Relaxed structures from a DFT study of interstitial H near the interface of SiO2 on Si0.75Ge0.25(001) strained to Si

They can include metastable forms and reference structures, such as a clean host or a free molecule. Learned potentials proposed many of the starting structures, and made any amorphous part.

A periodic cell (Ge20H7O69Si113, charge -1), relaxed in r2SCAN:
209
Lattice="10.8886 0 0 0 10.8886 0 0.5327 0.1803 30.2467" pbc="T T T"
O 2.809 8.202 0.146
O 8.327 2.716 0.239
Si 4.417 4.111 0.639
Si 1.655 7.102 0.597
Si 3.934 9.318 0.637
Si 1.289 1.276 0.719
Si 7.254 1.57 0.764
Si 9.442 3.78 0.844
Si 7.453 7.372 0.767
Si 9.145 9.095 0.752
Si 2.819 5.409 1.823
Si 5.581 8.206 1.945
Si 2.826 0.033 1.985
Si 8.326 5.522 1.979
Si 0.09 8.186 1.979
Si 5.687 2.767 2.064
Si 8.289 10.847 2.084
Si 0.05 2.6 2.176
Si 4.192 6.772 3.245
Si 4.223 1.393 3.335
Si 1.53 4.058 3.297
Si 7.003 4.15 3.412
Si 9.701 6.789 3.404
Si 1.463 9.543 3.354
Si 6.865 9.548 3.409
Si 9.612 1.263 3.511
Si 2.883 2.751 4.711
Ge 0.163 5.376 4.747
Ge 5.503 5.443 4.733
Si 2.864 8.16 4.661
Si 8.287 8.171 4.731
Si 8.314 2.731 4.778
Ge 5.518 10.901 4.793
Ge 0.112 10.809 4.851
Ge 1.522 1.386 6.15
Ge 1.524 6.823 6.136
Ge 6.851 6.878 6.128
Si 4.137 9.511 6.142
Ge 6.922 1.415 6.188
Si 9.704 3.998 6.151
Si 4.193 4.067 6.165
Si 9.601 9.464 6.208
H 9.434 6.584 6.3
Si 8.527 5.658 7.294
Si 2.871 5.446 7.54
Si 5.496 8.21 7.539
Si 2.861 10.898 7.535
Si 8.292 10.89 7.549
Si 0.133 2.699 7.562
Si 5.596 2.809 7.574
Si 11.014 8.162 7.552
Si 7.068 4.207 8.798
Si 4.213 1.414 8.86
Si 9.632 1.37 8.929
Si 1.51 4.069 8.892
Si 4.197 6.826 8.927
Si 9.688 6.83 8.946
Si 1.496 9.529 8.885
Si 6.912 9.532 8.894
Si 8.293 8.175 10.246
Si 2.893 2.751 10.268
Si 8.284 2.788 10.254
Ge 5.609 5.423 10.253
Ge 11.013 5.403 10.294
Si 2.852 8.208 10.283
Ge 5.53 10.923 10.266
Ge 11.001 10.863 10.297
Ge 1.538 1.382 11.676
Ge 6.906 1.437 11.685
Si 4.236 4.089 11.681
Si 9.651 4.058 11.702
Ge 1.521 6.798 11.686
Ge 6.964 6.832 11.696
Si 9.597 9.49 11.658
Si 4.171 9.578 11.682
Si 11.041 2.725 13.049
Si 10.935 8.109 13.011
Si 5.557 8.244 13
Si 8.227 10.847 12.99
Si 2.926 5.44 13.071
Si 8.336 5.438 13.092
Si 2.86 10.913 13.133
Si 5.541 2.791 13.152
Si 9.611 1.3 14.261
Si 1.419 9.439 14.315
Si 1.56 4.065 14.406
Si 4.27 6.899 14.378
Si 6.883 9.539 14.426
Si 6.98 4.141 14.5
Si 9.645 6.804 14.5
Si 4.188 1.43 14.556
Si 10.898 10.757 15.59
Si 8.376 2.662 15.709
Si 2.804 8.169 15.705
Ge 11.094 5.418 15.817
Ge 5.771 5.745 15.841
Si 8.272 8.226 15.804
Si 3.027 2.981 15.944
Ge 5.582 10.927 15.905
O 1.078 0.885 16.314
Si 10.08 3.627 16.986
Si 4.209 4.61 17.081
Si 1.816 6.581 17.122
Si 3.961 9.621 17.097
Si 9.418 9.761 17.096
Si 7.301 1.168 17.154
Si 0.812 2.014 17.444
O 2.32 2.631 17.451
Ge 6.939 7.184 17.499
O 3.03 5.613 17.658
O 8.371 10.912 17.661
H 3.038 10.54 17.821
O 5.015 3.986 18.356
H 9.663 3.991 18.353
O 1.107 7.22 18.445
O 9.993 8.976 18.426
O 6.804 2.014 18.464
Si 5.343 8.567 18.608
O 11.206 1.222 18.771
Si 6.318 3.415 19.11
O 7.547 4.482 19.16
O 9.592 6.425 19.2
Si 10.633 7.68 19.169
Si 8.008 6.039 19.38
O 5.943 9.855 19.464
O 4.755 7.54 19.764
Si 10.917 1.248 20.353
O 5.842 3.126 20.615
O 9.327 1.187 20.721
O 11.043 8.145 20.666
O 0.66 2.616 20.905
O 4.649 0.799 21.017
O 7.748 6.339 20.974
Si 5.64 10.415 20.956
O 0.699 10.79 20.976
O 3.252 2.975 21.244
Si 4.563 7.678 21.369
Si 4.714 2.354 21.466
O 1.591 4.979 21.623
Si 10.934 9.448 21.614
O 7.036 10.903 21.585
O 3.037 7.281 21.728
Si 8.593 0.263 21.845
Si 1.777 3.359 21.794
O 4.933 9.207 21.785
O 9.353 9.722 21.87
O 5.517 6.676 22.198
Si 7.016 6.119 22.407
Si 2.325 6.083 22.549
O 6.993 4.559 22.87
O 5.208 2.537 23.001
O 0.789 9.175 23.013
O 8.741 0.978 23.279
O 1.514 2.845 23.301
O 3.465 5.255 23.347
O 7.698 6.978 23.602
O 1.323 6.695 23.651
Si 6.206 3.51 23.833
H 1.969 3.257 24.043
Si 0.66 8.069 24.181
O 10.01 7.768 24.48
Si 8.092 1.213 24.733
O 7.205 2.568 24.683
O 5.34 4.377 24.892
Si 3.916 5.129 24.885
Si 8.58 7.227 24.937
O 7.191 10.803 25.146
O 2.746 4.214 25.545
O 1.366 8.606 25.511
O 4.038 6.587 25.555
O 8.736 5.816 25.733
O 9.324 1.441 25.752
O 7.952 8.367 25.911
O 5.436 8.835 25.948
H 2.822 10.598 26.071
Si 6.882 9.562 26.157
O 0.759 2.697 26.391
Si 4.54 7.67 26.655
Si 2.139 9.441 26.661
Si 10.157 2.24 26.879
Si 2.033 3.577 26.853
O 9.355 3.616 27.209
Si 8.974 5.196 27.214
O 3.247 8.412 27.288
O 3.117 2.628 27.574
O 5.287 4.161 27.642
O 6.923 10.192 27.653
O 1.627 4.797 27.817
O 5.397 6.839 27.758
O 1.076 9.967 27.759
O 10.185 6.04 27.909
O 5.368 1.451 27.954
O 7.6 5.374 28.035
O 10.347 1.196 28.106
Si 4.572 2.827 28.249
Si 6.022 5.451 28.327
Si 6.149 0.246 28.725
Si 0.576 5.549 28.79
Si 11.024 10.772 28.804
O 9.921 9.75 29.414
O 1.373 6.761 29.497
O 5.097 10.21 29.537
H 7.711 7.316 29.576
O 7.217 0.962 29.691
O 4.436 3.12 29.833
O 10.906 4.475 29.847
O 5.781 5.361 29.929
H 2.359 2.409 29.99
O 0.991 0.344 30.085

A periodic cell (Ge20H7O69Si113, charge -1), relaxed in r2SCAN:
209
Lattice="10.8886 0 0 0 10.8886 0 0.5327 0.1803 30.2467" pbc="T T T"
O 2.822 8.199 0.144
O 8.332 2.709 0.243
Si 4.417 4.113 0.639
Si 1.666 7.104 0.599
Si 3.944 9.32 0.631
Si 1.297 1.292 0.705
Si 7.47 7.385 0.744
Si 9.157 9.109 0.75
Si 7.258 1.566 0.772
Si 9.447 3.776 0.844
Si 2.822 5.413 1.838
Si 5.603 8.208 1.931
Si 2.838 0.051 1.964
Si 8.325 5.53 1.96
Si 0.107 8.207 1.967
Si 5.692 2.771 2.06
Si 8.299 10.851 2.103
Si 0.047 2.587 2.179
Si 4.232 6.775 3.235
Si 4.224 1.406 3.331
Si 1.509 4.055 3.299
Si 1.473 9.574 3.335
Si 7.008 4.156 3.402
Si 9.693 6.817 3.371
Si 6.869 9.543 3.417
Si 9.626 1.262 3.542
Si 2.899 8.186 4.596
Si 2.887 2.768 4.712
Ge 0.142 5.403 4.716
Ge 5.531 5.443 4.748
Si 8.334 8.214 4.738
Si 8.322 2.759 4.784
Ge 5.521 10.911 4.79
Ge 0.107 10.777 4.878
Ge 1.575 6.825 6.022
Ge 1.514 1.397 6.131
Ge 6.949 6.851 6.128
Si 4.153 9.501 6.133
Ge 6.95 1.402 6.182
Si 4.183 4.088 6.179
Si 9.673 4.074 6.176
Si 9.7 9.367 6.296
Si 5.558 2.756 7.538
Si 8.293 5.439 7.514
Si 2.833 5.491 7.546
Si 5.547 8.196 7.522
Si 2.848 10.897 7.521
Si 8.326 10.855 7.521
Si 0.132 2.73 7.553
Si 0.338 7.949 7.719
H 1.38 6.96 8.588
Si 4.189 1.394 8.866
Si 9.623 1.38 8.903
Si 1.501 4.089 8.89
Si 6.945 4.089 8.893
Si 4.192 6.85 8.903
Si 9.605 6.78 8.915
Si 1.5 9.578 8.916
Si 6.911 9.553 8.884
Si 8.268 8.177 10.221
Si 2.873 2.751 10.258
Si 8.294 2.754 10.288
Ge 10.974 5.392 10.284
Ge 5.566 5.454 10.276
Si 2.847 8.221 10.273
Ge 5.512 10.912 10.267
Ge 10.985 10.897 10.296
Si 9.592 9.482 11.635
Ge 1.532 1.389 11.686
Ge 6.883 1.42 11.694
Si 4.212 4.08 11.684
Si 9.649 4.053 11.724
Ge 1.502 6.799 11.655
Ge 6.964 6.838 11.702
Si 4.163 9.566 11.695
Si 10.933 8.109 13
Si 5.554 8.243 13.01
Si 8.22 10.829 12.982
Si 11.034 2.719 13.067
Si 2.9 5.444 13.061
Si 8.325 5.434 13.099
Si 2.856 10.913 13.136
Si 5.527 2.79 13.154
Si 9.6 1.285 14.259
Si 1.411 9.438 14.312
Si 1.551 4.069 14.412
Si 4.257 6.892 14.373
Si 6.88 9.535 14.433
Si 6.965 4.14 14.503
Si 9.641 6.808 14.494
Si 4.175 1.431 14.561
Si 10.891 10.751 15.593
Si 8.364 2.656 15.701
Si 2.795 8.166 15.702
Ge 11.084 5.422 15.819
Ge 5.757 5.743 15.845
Si 8.272 8.227 15.807
Si 3.019 2.985 15.949
Ge 5.574 10.927 15.905
O 1.067 0.89 16.306
Si 10.067 3.625 16.979
Si 4.198 4.613 17.09
Si 1.807 6.584 17.124
Si 3.951 9.618 17.094
Si 9.412 9.763 17.104
Si 7.292 1.168 17.153
Si 0.801 2.015 17.439
O 2.309 2.632 17.453
Ge 6.933 7.185 17.497
O 3.018 5.616 17.664
O 8.362 10.913 17.662
H 3.028 10.538 17.816
H 9.643 3.985 18.345
O 5.005 3.99 18.366
O 1.1 7.23 18.446
O 9.982 8.981 18.438
O 6.794 2.018 18.461
Si 5.337 8.569 18.606
O 11.195 1.221 18.765
Si 6.311 3.417 19.112
O 7.54 4.484 19.161
O 9.587 6.424 19.197
Si 10.625 7.682 19.173
Si 8.002 6.04 19.377
O 5.935 9.858 19.461
O 4.754 7.54 19.762
Si 10.914 1.247 20.349
O 5.841 3.123 20.618
O 9.324 1.189 20.718
O 11.036 8.142 20.672
O 0.661 2.615 20.899
O 4.645 0.798 21.021
O 7.745 6.344 20.972
Si 5.637 10.416 20.955
O 0.696 10.788 20.97
O 3.252 2.976 21.248
Si 4.561 7.678 21.367
Si 4.713 2.354 21.47
O 1.589 4.979 21.618
Si 10.931 9.45 21.614
O 7.034 10.903 21.581
O 3.035 7.282 21.724
Si 8.59 0.266 21.843
Si 1.774 3.36 21.791
O 4.932 9.206 21.784
O 9.351 9.726 21.873
O 5.514 6.675 22.196
Si 7.015 6.121 22.405
Si 2.323 6.084 22.544
O 6.994 4.56 22.865
O 5.207 2.538 23.005
O 0.79 9.179 23.012
O 8.735 0.987 23.274
O 1.507 2.849 23.298
O 3.463 5.258 23.344
O 1.319 6.695 23.645
O 7.695 6.977 23.603
Si 6.206 3.514 23.832
H 1.965 3.256 24.041
Si 0.659 8.07 24.176
O 10.008 7.77 24.474
Si 8.092 1.22 24.731
O 7.205 2.575 24.685
O 5.342 4.386 24.888
Si 3.918 5.136 24.881
Si 8.579 7.231 24.935
O 7.192 10.81 25.144
O 2.75 4.22 25.544
O 4.042 6.595 25.55
O 1.367 8.602 25.507
O 9.328 1.448 25.746
O 8.737 5.825 25.739
O 7.954 8.374 25.906
O 5.438 8.845 25.95
H 2.82 10.598 26.062
Si 6.885 9.569 26.155
O 0.763 2.704 26.385
Si 4.542 7.676 26.653
Si 2.138 9.442 26.654
Si 2.039 3.58 26.85
Si 10.161 2.249 26.872
O 9.357 3.622 27.205
Si 8.976 5.202 27.219
O 3.247 8.416 27.285
O 3.125 2.628 27.568
O 5.291 4.166 27.642
O 6.934 10.199 27.65
O 1.072 9.968 27.749
O 1.633 4.797 27.818
O 5.399 6.844 27.754
O 10.19 6.041 27.916
O 5.38 1.458 27.959
O 7.603 5.377 28.043
O 10.352 1.206 28.1
Si 4.577 2.831 28.248
Si 6.022 5.457 28.329
Si 6.158 0.247 28.725
Si 0.582 5.545 28.793
Si 11.03 10.784 28.795
O 9.923 9.773 29.414
O 1.382 6.752 29.505
O 5.102 10.206 29.525
H 7.718 7.345 29.552
O 7.223 0.951 29.703
O 4.436 3.124 29.832
O 10.912 4.464 29.844
O 5.772 5.371 29.93
H 2.338 2.449 29.983
O 1.011 0.355 30.066

A periodic cell (Ge20H7O69Si113, charge -1), relaxed in r2SCAN:
209
Lattice="10.8886 0 0 0 10.8886 0 0.5327 0.1803 30.2467" pbc="T T T"
O 2.817 8.206 0.142
O 8.329 2.72 0.244
Si 4.425 4.122 0.644
Si 1.666 7.108 0.604
Si 3.941 9.323 0.629
Si 1.303 1.282 0.712
Si 7.257 1.574 0.773
Si 9.448 3.787 0.837
Si 7.481 7.386 0.763
Si 9.162 9.116 0.76
Si 2.83 5.416 1.841
Si 5.596 8.208 1.921
Si 2.841 0.043 1.98
Si 8.35 5.538 1.981
Si 0.11 8.206 1.98
Si 5.697 2.78 2.069
Si 8.295 10.857 2.103
Si 0.057 2.606 2.161
Si 4.233 6.78 3.241
Si 4.234 1.404 3.335
Si 1.522 4.053 3.3
Si 7.022 4.164 3.408
Si 9.727 6.812 3.404
Si 6.856 9.542 3.404
Si 1.484 9.557 3.357
Si 9.625 1.292 3.516
Si 2.919 8.179 4.638
Si 2.889 2.759 4.71
Si 8.309 8.201 4.721
Si 8.335 2.772 4.792
Ge 0.19 5.405 4.755
Ge 5.551 5.461 4.75
Ge 0.133 10.843 4.843
Ge 5.529 10.912 4.792
Ge 1.627 6.816 6.099
Si 4.161 9.517 6.146
Ge 1.536 1.397 6.162
Ge 6.931 1.435 6.179
Si 4.207 4.079 6.154
Si 9.684 4.086 6.186
Ge 6.957 6.856 6.16
Si 9.567 9.553 6.179
H 9.904 6.992 6.31
Si 10.787 7.934 7.304
Si 2.908 5.446 7.544
Si 8.301 5.431 7.539
Si 5.545 8.204 7.531
Si 8.286 0.045 7.557
Si 0.133 2.733 7.557
Si 5.53 2.747 7.552
Si 2.804 10.828 7.554
Si 1.371 9.393 8.787
Si 4.158 1.36 8.859
Si 9.649 1.383 8.932
Si 1.519 4.084 8.89
Si 6.939 4.076 8.895
Si 4.213 6.843 8.923
Si 9.605 6.773 8.946
Si 6.922 9.547 8.895
Si 2.82 8.223 10.238
Si 2.875 2.736 10.265
Si 8.296 2.752 10.296
Ge 5.573 5.438 10.294
Ge 11.005 5.405 10.288
Si 8.281 8.174 10.252
Ge 11.013 10.823 10.254
Ge 5.513 10.91 10.267
Si 9.598 9.491 11.647
Ge 1.514 1.359 11.661
Ge 6.884 1.415 11.7
Si 4.211 4.069 11.691
Si 9.652 4.064 11.712
Ge 1.522 6.804 11.668
Ge 6.959 6.835 11.712
Si 4.146 9.56 11.669
Si 11.032 2.708 13.046
Si 10.932 8.107 13.002
Si 5.533 8.239 13.001
Si 8.218 10.828 12.989
Si 2.905 5.434 13.067
Si 8.331 5.436 13.1
Si 2.849 10.906 13.124
Si 5.529 2.784 13.159
Si 9.596 1.29 14.258
Si 1.411 9.434 14.313
Si 1.547 4.054 14.403
Si 4.254 6.887 14.378
Si 6.868 9.528 14.426
Si 6.97 4.136 14.503
Si 9.644 6.805 14.498
Si 4.174 1.419 14.556
Si 10.887 10.75 15.587
Si 8.364 2.654 15.707
Si 2.792 8.162 15.705
Ge 11.085 5.412 15.814
Ge 5.76 5.739 15.843
Si 8.264 8.222 15.801
Si 3.017 2.975 15.941
Ge 5.571 10.919 15.905
O 1.065 0.881 16.309
Si 10.069 3.621 16.982
Si 4.199 4.603 17.082
Si 1.807 6.574 17.121
Si 3.949 9.614 17.098
Si 9.408 9.757 17.096
Si 7.29 1.162 17.154
Si 0.802 2.01 17.439
O 2.31 2.626 17.448
Ge 6.93 7.183 17.497
O 3.02 5.606 17.658
O 8.36 10.906 17.661
H 3.026 10.535 17.819
H 9.65 3.984 18.35
O 5.003 3.978 18.358
O 1.098 7.213 18.445
O 9.984 8.971 18.425
O 6.794 2.009 18.464
Si 5.336 8.567 18.61
O 11.196 1.221 18.768
Si 6.31 3.41 19.109
O 7.537 4.479 19.154
O 9.583 6.42 19.194
Si 10.624 7.675 19.167
Si 7.998 6.035 19.373
O 5.935 9.857 19.464
O 4.757 7.538 19.768
Si 10.915 1.246 20.352
O 5.842 3.125 20.617
O 9.326 1.189 20.723
O 11.034 8.139 20.664
O 0.666 2.611 20.904
O 4.646 0.8 21.02
O 7.739 6.339 20.966
Si 5.637 10.417 20.957
O 0.695 10.784 20.969
O 3.255 2.979 21.252
Si 4.562 7.679 21.372
Si 4.715 2.355 21.471
O 1.589 4.977 21.628
Si 10.928 9.445 21.609
O 7.033 10.905 21.584
O 3.036 7.28 21.728
Si 8.591 0.264 21.845
Si 1.777 3.358 21.797
O 4.929 9.209 21.786
O 9.348 9.722 21.868
O 5.517 6.681 22.205
Si 7.017 6.123 22.405
Si 2.326 6.083 22.551
O 6.996 4.563 22.867
O 5.214 2.538 23.005
O 0.787 9.174 23.007
O 8.741 0.979 23.279
O 1.514 2.844 23.304
O 3.469 5.259 23.348
O 7.709 6.981 23.594
O 1.326 6.697 23.654
Si 6.211 3.514 23.833
H 1.973 3.25 24.047
Si 0.664 8.072 24.18
O 10.016 7.771 24.488
Si 8.098 1.22 24.734
O 7.214 2.576 24.683
O 5.346 4.382 24.892
Si 3.923 5.135 24.885
Si 8.582 7.232 24.935
O 7.194 10.813 25.15
O 2.754 4.219 25.546
O 1.377 8.617 25.502
O 4.048 6.592 25.556
O 8.732 5.824 25.734
O 9.333 1.449 25.751
O 7.952 8.374 25.905
O 5.438 8.848 25.953
H 2.832 10.605 26.076
Si 6.885 9.571 26.159
O 0.767 2.706 26.395
Si 4.545 7.677 26.657
Si 2.145 9.447 26.658
Si 10.164 2.25 26.878
Si 2.043 3.585 26.855
O 9.359 3.625 27.206
Si 8.98 5.206 27.215
O 3.248 8.415 27.288
O 3.129 2.636 27.576
O 5.296 4.174 27.645
O 6.933 10.2 27.655
O 1.64 4.807 27.819
O 5.406 6.851 27.761
O 1.075 9.97 27.751
O 10.197 6.05 27.901
O 5.385 1.466 27.958
O 7.611 5.385 28.043
O 10.353 1.207 28.107
Si 4.584 2.838 28.252
Si 6.03 5.463 28.332
Si 6.157 0.253 28.726
Si 0.583 5.555 28.787
Si 11.033 10.783 28.8
O 9.929 9.769 29.42
O 1.378 6.759 29.51
O 5.095 10.218 29.526
H 7.753 7.326 29.57
O 7.222 0.958 29.705
O 4.447 3.132 29.837
O 10.902 4.474 29.83
O 5.786 5.376 29.934
H 2.369 2.421 29.987
O 1.012 0.349 30.073

A periodic cell (Ge20H7O69Si113, charge -1), relaxed in r2SCAN:
209
Lattice="10.8886 0 0 0 10.8886 0 0.5327 0.1803 30.2467" pbc="T T T"
O 2.822 8.203 0.144
O 8.335 2.714 0.237
Si 4.405 4.124 0.633
Si 1.664 7.111 0.602
Si 3.942 9.324 0.635
Si 1.291 1.279 0.709
Si 9.145 9.109 0.738
Si 7.258 1.573 0.764
Si 9.45 3.783 0.833
Si 7.458 7.384 0.752
Si 2.824 5.425 1.848
Si 5.59 8.211 1.943
Si 2.833 0.042 1.975
Si 5.675 2.77 2.041
Si 8.327 5.529 1.957
Si 0.1 8.223 1.96
Si 8.301 10.853 2.091
Si 0.059 2.615 2.17
Si 4.212 1.415 3.329
Si 1.525 4.066 3.312
Si 4.213 6.787 3.263
Si 6.988 4.16 3.376
Si 9.703 6.824 3.36
Si 1.464 9.573 3.355
Si 6.86 9.559 3.408
Si 9.633 1.272 3.511
Si 2.858 2.737 4.729
Si 8.306 2.755 4.731
Ge 0.151 5.42 4.719
Ge 5.549 5.464 4.747
Si 2.87 8.181 4.652
Si 8.299 8.19 4.708
Ge 5.512 0.03 4.786
Ge 0.163 10.87 4.875
Si 4.2 4.075 6.134
Si 9.644 4.082 6.095
Ge 1.539 6.827 6.122
Si 4.148 9.516 6.138
Ge 6.947 1.416 6.168
Ge 6.962 6.845 6.168
Si 9.629 9.483 6.167
Ge 1.448 1.507 6.26
Si 5.553 2.762 7.539
Si 2.893 5.445 7.527
Si 8.339 5.405 7.526
Si 5.539 8.206 7.511
Si 11.011 8.158 7.522
Si 2.832 10.901 7.505
Si 8.298 10.864 7.531
Si 10.814 2.923 7.735
H 9.781 3.901 8.634
Si 9.622 1.309 8.937
Si 4.201 1.37 8.858
Si 1.566 4.094 8.918
Si 6.962 4.078 8.889
Si 4.215 6.836 8.899
Si 9.673 6.786 8.876
Si 1.504 9.511 8.87
Si 6.916 9.531 8.886
Si 8.308 8.161 10.203
Si 2.913 2.733 10.263
Si 8.318 2.744 10.275
Ge 5.58 5.434 10.274
Ge 11.037 5.42 10.279
Si 2.863 8.202 10.269
Ge 11.012 10.828 10.289
Ge 5.546 10.92 10.268
Si 9.602 9.464 11.646
Ge 1.54 1.37 11.663
Ge 6.907 1.435 11.706
Si 4.232 4.069 11.694
Si 9.675 4.066 11.688
Ge 1.526 6.808 11.687
Ge 6.988 6.827 11.681
Si 4.18 9.573 11.671
Si 11.05 2.722 13.038
Si 10.947 8.112 13.017
Si 5.569 8.236 12.985
Si 8.232 10.827 12.981
Si 2.925 5.438 13.068
Si 8.35 5.427 13.085
Si 2.867 10.909 13.125
Si 5.542 2.784 13.166
Si 9.62 1.289 14.244
Si 1.429 9.443 14.317
Si 1.567 4.058 14.403
Si 4.283 6.89 14.369
Si 6.891 9.527 14.421
Si 6.988 4.137 14.497
Si 9.655 6.799 14.494
Si 4.187 1.423 14.56
Si 10.907 10.759 15.587
Si 8.386 2.653 15.694
Si 2.815 8.163 15.697
Ge 11.101 5.414 15.813
Ge 5.781 5.742 15.84
Si 8.28 8.22 15.802
Si 3.031 2.976 15.947
Ge 5.59 10.921 15.897
O 1.079 0.893 16.313
Si 10.082 3.625 16.979
Si 7.309 1.167 17.144
Si 4.216 4.608 17.079
Si 1.824 6.579 17.117
Si 3.967 9.618 17.09
Si 9.424 9.761 17.09
Si 0.814 2.019 17.446
O 2.322 2.635 17.455
Ge 6.945 7.185 17.498
O 3.038 5.613 17.653
O 8.376 10.91 17.655
H 3.041 10.539 17.807
H 9.649 3.991 18.34
O 5.022 3.99 18.357
O 1.114 7.221 18.439
O 10.001 8.978 18.42
O 6.811 2.018 18.451
Si 5.349 8.572 18.605
O 11.207 1.225 18.771
Si 6.327 3.416 19.106
O 7.554 4.485 19.161
O 9.599 6.428 19.197
Si 10.64 7.683 19.164
Si 8.014 6.042 19.376
O 5.945 9.861 19.462
O 4.76 7.546 19.76
Si 10.92 1.253 20.353
O 5.854 3.12 20.61
O 9.329 1.194 20.719
O 11.048 8.149 20.662
O 0.666 2.621 20.902
O 4.647 0.804 21.015
O 7.752 6.346 20.97
Si 5.641 10.422 20.954
O 0.7 10.795 20.976
O 3.26 2.99 21.229
Si 4.566 7.685 21.365
Si 4.717 2.361 21.46
O 1.589 4.986 21.625
Si 10.934 9.452 21.611
O 7.036 10.912 21.583
O 3.039 7.288 21.721
Si 8.595 0.268 21.841
Si 1.785 3.366 21.787
O 4.934 9.213 21.782
O 9.352 9.726 21.864
O 5.521 6.685 22.194
Si 7.019 6.127 22.402
Si 2.33 6.092 22.545
O 6.994 4.566 22.862
O 5.205 2.547 22.996
O 0.787 9.18 23.012
O 8.746 0.983 23.276
O 1.534 2.845 23.294
O 3.475 5.264 23.337
O 7.701 6.981 23.599
O 1.337 6.706 23.655
Si 6.206 3.518 23.826
H 1.98 3.263 24.037
Si 0.663 8.075 24.181
O 10.014 7.764 24.478
Si 8.094 1.222 24.727
O 7.207 2.576 24.674
O 5.343 4.386 24.887
Si 3.92 5.139 24.876
Si 8.581 7.233 24.935
O 7.191 10.813 25.139
O 2.746 4.227 25.532
O 4.041 6.597 25.548
O 1.361 8.62 25.513
O 8.73 5.827 25.739
O 9.323 1.452 25.75
O 7.955 8.38 25.904
O 5.439 8.845 25.941
H 2.822 10.608 26.069
Si 6.883 9.573 26.151
O 0.758 2.712 26.378
Si 4.543 7.679 26.648
Si 2.141 9.452 26.661
Si 2.036 3.588 26.838
Si 10.159 2.253 26.872
O 9.356 3.627 27.208
Si 8.976 5.208 27.22
O 3.249 8.421 27.283
O 3.124 2.634 27.55
O 5.297 4.169 27.638
O 6.924 10.205 27.645
O 5.403 6.848 27.748
O 1.636 4.806 27.809
O 1.087 9.979 27.768
O 10.193 6.049 27.909
O 5.372 1.465 27.968
O 7.606 5.384 28.048
O 10.358 1.211 28.1
Si 4.569 2.841 28.243
Si 6.024 5.461 28.326
Si 6.155 0.253 28.725
Si 0.586 5.553 28.786
Si 11.02 10.784 28.802
O 9.906 9.764 29.397
O 1.386 6.755 29.504
O 5.104 10.212 29.532
H 7.696 7.344 29.562
O 7.23 0.956 29.693
O 4.402 3.151 29.821
O 10.912 4.469 29.831
O 5.768 5.378 29.926
H 2.346 2.391 29.953
O 0.962 0.346 30.103
